Relaxed structures: FeSi2

Biaxial strain was applied to FeSi2 in the (111) plane. Positive strain is tensile. The atoms and the rest of the lattice relaxed, so that the only stress is the imposed one.

FeSi2 (Fm-3m), relaxed in MS-B86bl (VASP):
{"group": "Fm-3m", "cell": {"a": 5.357}, "sites": [["Fe", "4a", 0, 0, 0], ["Si", "8c", 0.25, 0.25, 0.25]]}

FeSi2 (Fm-3m), relaxed in vdW-DF-cx (SIESTA):
{"group": "Fm-3m", "cell": {"a": 5.381}, "sites": [["Fe", "4a", 0, 0, 0], ["Si", "8c", 0.25, 0.25, 0.25]]}

FeSi2 (Fm-3m), +0.5% biaxial strain in the (111) plane, relaxed in r2SCAN (VASP):
{"group": "R-3m", "cell": {"a": 3.798, "c": 9.201}, "sites": [["Fe", "3a", 0, 0, 0], ["Si", "6c", 0, 0, 0.2515]]}

FeSi2 (Fm-3m), +0.5% biaxial strain in the (111) plane, relaxed in PBEsol (GPAW):
{"group": "R-3m", "cell": {"a": 3.809, "c": 9.225}, "sites": [["Fe", "3a", 0, 0, 0], ["Si", "6c", 0, 0, 0.2516]]}

FeSi2 (Fm-3m), +0.5% biaxial strain in the (111) plane, relaxed in MS-B86bl (VASP):
{"group": "R-3m", "cell": {"a": 3.807, "c": 9.218}, "sites": [["Fe", "3a", 0, 0, 0], ["Si", "6c", 0, 0, 0.2517]]}

FeSi2 (Fm-3m), +0.5% biaxial strain in the (111) plane, relaxed in vdW-DF-cx (SIESTA):
{"group": "R-3m", "cell": {"a": 3.824, "c": 9.268}, "sites": [["Fe", "3a", 0, 0, 0], ["Si", "6c", 0, 0, 0.2515]]}

FeSi2 (Fm-3m), +1% biaxial strain in the (111) plane, relaxed in r2SCAN (VASP):
{"group": "R-3m", "cell": {"a": 3.817, "c": 9.147}, "sites": [["Fe", "3a", 0, 0, 0], ["Si", "6c", 0, 0, 0.2531]]}

FeSi2 (Fm-3m), +1% biaxial strain in the (111) plane, relaxed in PBEsol (GPAW):
{"group": "R-3m", "cell": {"a": 3.828, "c": 9.167}, "sites": [["Fe", "3a", 0, 0, 0], ["Si", "6c", 0, 0, 0.2532]]}

FeSi2 (Fm-3m), +1% biaxial strain in the (111) plane, relaxed in MS-B86bl (VASP):
{"group": "R-3m", "cell": {"a": 3.826, "c": 9.158}, "sites": [["Fe", "3a", 0, 0, 0], ["Si", "6c", 0, 0, 0.2534]]}

FeSi2 (Fm-3m), +1% biaxial strain in the (111) plane, relaxed in vdW-DF-cx (SIESTA):
{"group": "R-3m", "cell": {"a": 3.843, "c": 9.22}, "sites": [["Fe", "3a", 0, 0, 0], ["Si", "6c", 0, 0, 0.2529]]}

FeSi2 (Fm-3m), +1.5% biaxial strain in the (111) plane, relaxed in r2SCAN (VASP):
{"group": "R-3m", "cell": {"a": 3.835, "c": 9.095}, "sites": [["Fe", "3a", 0, 0, 0], ["Si", "6c", 0, 0, 0.2547]]}

FeSi2 (Fm-3m), +1.5% biaxial strain in the (111) plane, relaxed in PBEsol (GPAW):
{"group": "R-3m", "cell": {"a": 3.847, "c": 9.111}, "sites": [["Fe", "3a", 0, 0, 0], ["Si", "6c", 0, 0, 0.2549]]}

FeSi2 (Fm-3m), +1.5% biaxial strain in the (111) plane, relaxed in MS-B86bl (VASP):
{"group": "R-3m", "cell": {"a": 3.845, "c": 9.099}, "sites": [["Fe", "3a", 0, 0, 0], ["Si", "6c", 0, 0, 0.2552]]}

FeSi2 (Fm-3m), +1.5% biaxial strain in the (111) plane, relaxed in vdW-DF-cx (SIESTA):
{"group": "R-3m", "cell": {"a": 3.862, "c": 9.157}, "sites": [["Fe", "3a", 0, 0, 0], ["Si", "6c", 0, 0, 0.2547]]}

FeSi2 (Fm-3m), +1.5% biaxial strain in the (111) plane, other dimensions held, relaxed in r2SCAN (VASP):
{"group": "R-3m", "cell": {"a": 3.835, "c": 9.256}, "sites": [["Fe", "3a", 0, 0, 0], ["Si", "6c", 0, 0, 0.2521]]}

FeSi2 (Fm-3m), +1.5% biaxial strain in the (111) plane, other dimensions held, relaxed in PBEsol (GPAW):
{"group": "R-3m", "cell": {"a": 3.847, "c": 9.284}, "sites": [["Fe", "3a", 0, 0, 0], ["Si", "6c", 0, 0, 0.2521]]}

FeSi2 (Fm-3m), +1.5% biaxial strain in the (111) plane, other dimensions held, relaxed in MS-B86bl (VASP):
{"group": "R-3m", "cell": {"a": 3.845, "c": 9.279}, "sites": [["Fe", "3a", 0, 0, 0], ["Si", "6c", 0, 0, 0.2522]]}

FeSi2 (Fm-3m), +1.5% biaxial strain in the (111) plane, other dimensions held, relaxed in vdW-DF-cx (SIESTA):
{"group": "R-3m", "cell": {"a": 3.862, "c": 9.319}, "sites": [["Fe", "3a", 0, 0, 0], ["Si", "6c", 0, 0, 0.2522]]}
